Relaxed point defects in TiFe (Pm-3m)

Each is one defect in a periodic cell, named by the atoms that it adds and removes. Nearby atoms may have rearranged, and its site needn't be the most stable one. Unless it was free, the lattice is the bulk crystal's, which may come from another functional.

One Ti vacancy (Fe32Ti31, net moment 4.6 μB), relaxed in r2SCAN:
63
Lattice="5.8758 -5.8758 -5.8758 5.8758 5.8758 -5.8758 5.8758 5.8758 5.8758" pbc="T T T"
Ti 8.832 0.005 -8.811
Fe 7.351 -1.471 -7.335
Fe 7.347 1.47 -7.34
Fe 10.292 1.475 -7.347
Ti 5.88 -0.019 -5.872
Ti 8.82 0.007 -5.876
Ti 11.752 2.943 -5.868
Ti 8.817 2.955 -5.87
Ti 5.938 -3.063 -5.814
Fe 4.416 -1.471 -4.4
Fe 7.347 -1.444 -4.405
Fe 4.412 1.47 -4.405
Fe 7.345 1.47 -4.407
Fe 10.288 1.471 -4.406
Fe 4.417 4.416 -4.403
Fe 7.353 4.385 -4.399
Fe 10.281 4.416 -4.4
Fe 13.221 4.412 -4.405
Ti 5.938 5.937 -3.062
Ti 2.937 -2.932 -2.931
Ti 5.9 -2.945 -2.945
Ti 2.941 0.005 -2.92
Ti 5.876 0.007 -2.932
Ti 8.814 -0.009 -2.937
Ti 2.945 2.944 -2.939
Ti 8.82 2.937 -2.931
Ti 11.757 2.941 -2.92
Ti 5.881 2.955 -2.935
Ti 8.807 5.899 -2.945
Ti 11.759 5.875 -2.932
Fe 1.473 -1.46 -1.459
Fe 4.402 -1.459 -1.459
Fe 7.337 -1.466 -1.465
Fe 4.405 1.475 -1.46
Fe 7.346 1.471 -1.464
Fe 10.292 1.473 -1.459
Fe 4.417 4.417 -1.474
Fe 7.351 4.416 -1.471
Fe 10.293 4.401 -1.459
Fe 10.286 7.337 -1.465
Fe 7.347 7.347 -1.443
Ti 5.857 0.004 0.004
Ti 8.855 -0.002 -0.002
Ti 2.931 2.93 0.024
Ti 5.883 2.943 0
Ti 8.832 2.941 0.005
Ti 5.88 5.879 -0.019
Ti 8.82 5.875 0.008
Ti 8.814 8.814 -0.008
Ti 11.75 8.855 -0.002
Ti 2.813 0.062 0.062
Fe 4.432 1.471 1.471
Fe 7.346 1.469 1.469
Fe 10.261 1.476 1.477
Fe 4.41 4.41 1.461
Fe 7.347 4.412 1.47
Fe 7.345 7.344 1.47
Ti 2.892 2.891 2.892
Ti 5.868 2.938 2.939
Ti 5.874 5.874 2.979
Fe 4.384 4.383 4.384
Fe 7.353 7.352 4.385
Fe 5.872 5.872 5.872

One Fe vacancy (Fe31Ti32), relaxed in r2SCAN:
63
Lattice="5.8758 -5.8758 -5.8758 5.8758 5.8758 -5.8758 5.8758 5.8758 5.8758" pbc="T T T"
Ti 8.819 -0.001 -8.813
Fe 7.345 -1.471 -7.342
Fe 7.345 1.469 -7.345
Fe 10.285 1.469 -7.347
Ti 8.815 -0.005 -5.877
Ti 8.815 2.943 -5.877
Ti 11.75 2.939 -5.881
Ti 5.913 -2.975 -5.839
Fe 4.409 -1.471 -4.407
Fe 7.345 -1.441 -4.407
Fe 4.407 1.469 -4.407
Fe 7.345 1.469 -4.407
Fe 10.283 1.469 -4.407
Fe 4.409 4.409 -4.407
Fe 7.345 4.379 -4.407
Fe 10.28 4.409 -4.407
Fe 13.22 4.407 -4.407
Ti 5.913 -2.975 -2.975
Ti 5.913 5.913 -2.975
Ti 8.777 5.913 -2.975
Ti 2.943 -2.937 -2.937
Ti 2.939 -0.001 -2.932
Ti 5.875 -0.005 -2.937
Ti 8.815 -0.005 -2.937
Ti 2.939 2.939 -2.932
Ti 5.875 2.943 -2.937
Ti 8.815 2.943 -2.937
Ti 11.75 2.939 -2.932
Ti 11.746 5.875 -2.937
Fe 1.469 -1.466 -1.466
Fe 4.407 -1.469 -1.469
Fe 7.345 -1.471 -1.471
Fe 4.404 1.469 -1.466
Fe 7.345 1.469 -1.469
Fe 10.285 1.469 -1.466
Fe 4.407 4.407 -1.469
Fe 7.345 4.409 -1.471
Fe 10.283 4.407 -1.469
Fe 10.28 7.345 -1.471
Fe 7.345 7.345 -1.441
Ti 0.037 0.037 0.037
Ti 2.901 0.037 0.037
Ti 5.87 -0.001 -0.001
Ti 8.819 -0.001 -0.001
Ti 2.901 2.901 0.037
Ti 5.87 2.939 -0.001
Ti 8.819 2.939 -0.001
Ti 5.875 5.875 -0.005
Ti 8.815 5.875 -0.005
Ti 11.75 5.87 -0.001
Ti 8.815 8.815 -0.005
Ti 11.75 8.819 -0.001
Fe 4.434 1.469 1.469
Fe 7.345 1.469 1.469
Fe 10.255 1.469 1.469
Fe 4.404 4.404 1.469
Fe 7.345 4.407 1.469
Fe 7.345 7.345 1.469
Ti 2.901 2.901 2.901
Ti 5.87 2.939 2.939
Ti 5.875 5.875 2.943
Fe 4.407 4.407 4.407
Fe 7.345 7.345 4.379
